Relaxed structures: Sr2IrN2

One point defect at a time was put into Sr2IrN2: N vacancy; Sr vacancy; Ir vacancy. The perfect cell has 25 atoms. Its lattice was held, and the atoms relaxed.

Sr2IrN2 (I4/mmm), relaxed in PBEsol:
{"group": "I4/mmm", "cell": {"a": 3.859, "c": 12.422}, "sites": [["Ir", "2a", 0, 0, 0], ["N", "4e", 0, 0, 0.1483], ["Sr", "4e", 0, 0, 0.356]]}

Sr2IrN2 (I4/mmm), relaxed in r2SCAN+SOC:
{"group": "I4/mmm", "cell": {"a": 3.903, "c": 12.515}, "sites": [["Ir", "2a", 0, 0, 0], ["N", "4e", 0, 0, 0.1474], ["Sr", "4e", 0, 0, 0.3555]]}

A neutral N vacancy in Sr2IrN2 (I4/mmm), 25-atom cell, relaxed in r2SCAN:
{"group": "I4", "cell": {"a": 8.73, "c": 12.511}, "sites": [["Ir", "2a", 0, 0, 0.1971], ["Ir", "8c", 0.0982, 0.6996, 0.7009], ["N", "2a", 0, 0, 0.352], ["N", "8c", 0.0964, 0.6994, 0.5542], ["N", "8c", 0.0976, 0.7022, 0.8474], ["Sr", "2a", 0, 0, 0.5506], ["Sr", "2a", 0, 0, 0.8357], ["Sr", "8c", 0.0968, 0.7082, 0.3427], ["Sr", "8c", 0.0997, 0.7002, 0.058]]}

A neutral N vacancy in Sr2IrN2 (I4/mmm), 25-atom cell, relaxed in PBEsol:
{"group": "I4", "cell": {"a": 8.629, "c": 12.422}, "sites": [["Ir", "2a", 0, 0, 0.199], ["Ir", "8c", 0.0993, 0.6997, 0.7007], ["N", "2a", 0, 0, 0.3525], ["N", "8c", 0.0966, 0.6988, 0.5529], ["N", "8c", 0.098, 0.7027, 0.8483], ["Sr", "2a", 0, 0, 0.5516], ["Sr", "2a", 0, 0, 0.8365], ["Sr", "8c", 0.0974, 0.7062, 0.3425], ["Sr", "8c", 0.1003, 0.699, 0.0578]]}

A neutral N vacancy in Sr2IrN2 (I4/mmm), 25-atom cell, relaxed in r2SCAN+SOC:
{"group": "I4", "cell": {"a": 8.728, "c": 12.515}, "sites": [["Ir", "2a", 0, 0, 0.198], ["Ir", "8c", 0.0988, 0.6999, 0.7009], ["N", "2a", 0, 0, 0.3501], ["N", "8c", 0.097, 0.6999, 0.5539], ["N", "8c", 0.098, 0.7021, 0.8476], ["Sr", "2a", 0, 0, 0.5509], ["Sr", "2a", 0, 0, 0.8364], ["Sr", "8c", 0.0977, 0.7059, 0.3432], ["Sr", "8c", 0.1, 0.6991, 0.0576]]}

A neutral Sr vacancy in Sr2IrN2 (I4/mmm), 25-atom cell, relaxed in r2SCAN:
{"group": "I4", "cell": {"a": 8.73, "c": 12.511}, "sites": [["Ir", "2a", 0, 0, 0.2131], ["Ir", "8c", 0.1011, 0.6881, 0.698], ["N", "2a", 0, 0, 0.0694], ["N", "2a", 0, 0, 0.3584], ["N", "8c", 0.104, 0.6967, 0.5515], ["N", "8c", 0.1051, 0.6774, 0.8421], ["Sr", "2a", 0, 0, 0.5758], ["Sr", "8c", 0.0997, 0.7037, 0.0503], ["Sr", "8c", 0.1124, 0.6991, 0.3429]]}

A neutral Sr vacancy in Sr2IrN2 (I4/mmm), 25-atom cell, relaxed in PBEsol:
{"group": "I4", "cell": {"a": 8.629, "c": 12.422}, "sites": [["Ir", "2a", 0, 0, 0.2125], ["Ir", "8c", 0.1008, 0.6878, 0.698], ["N", "2a", 0, 0, 0.0679], ["N", "2a", 0, 0, 0.359], ["N", "8c", 0.1032, 0.697, 0.5507], ["N", "8c", 0.1047, 0.678, 0.843], ["Sr", "2a", 0, 0, 0.5755], ["Sr", "8c", 0.1, 0.7036, 0.051], ["Sr", "8c", 0.1121, 0.6996, 0.3426]]}

A neutral Sr vacancy in Sr2IrN2 (I4/mmm), 25-atom cell, relaxed in r2SCAN+SOC:
{"group": "I4", "cell": {"a": 8.728, "c": 12.515}, "sites": [["Ir", "2a", 0, 0, 0.2129], ["Ir", "8c", 0.1011, 0.688, 0.698], ["N", "2a", 0, 0, 0.0694], ["N", "2a", 0, 0, 0.3581], ["N", "8c", 0.104, 0.6968, 0.5516], ["N", "8c", 0.1053, 0.6772, 0.842], ["Sr", "2a", 0, 0, 0.5756], ["Sr", "8c", 0.0997, 0.7036, 0.0501], ["Sr", "8c", 0.1124, 0.6991, 0.3432]]}

A neutral Ir vacancy in Sr2IrN2 (I4/mmm), 25-atom cell, relaxed in r2SCAN:
{"group": "I4/m", "cell": {"a": 8.73, "c": 12.511}, "sites": [["Ir", "8h", 0.103, 0.6922, 0.5], ["N", "4e", 0, 0, 0.1737], ["N", "16i", 0.0987, 0.6951, 0.3553], ["Sr", "4e", 0, 0, 0.3627], ["Sr", "16i", 0.0927, 0.7216, 0.1471]]}

A neutral Ir vacancy in Sr2IrN2 (I4/mmm), 25-atom cell, relaxed in PBEsol:
{"group": "I4/m", "cell": {"a": 8.629, "c": 12.422}, "sites": [["Ir", "8h", 0.1007, 0.6918, 0.5], ["N", "4e", 0, 0, 0.1736], ["N", "16i", 0.0981, 0.695, 0.3542], ["Sr", "4e", 0, 0, 0.3633], ["Sr", "16i", 0.0937, 0.7206, 0.1467]]}

A neutral Ir vacancy in Sr2IrN2 (I4/mmm), 25-atom cell, relaxed in r2SCAN+SOC:
{"group": "I4/m", "cell": {"a": 8.728, "c": 12.515}, "sites": [["Ir", "8h", 0.1029, 0.6921, 0.5], ["N", "4e", 0, 0, 0.1737], ["N", "16i", 0.0986, 0.6951, 0.3554], ["Sr", "4e", 0, 0, 0.3626], ["Sr", "16i", 0.0927, 0.7216, 0.1472]]}
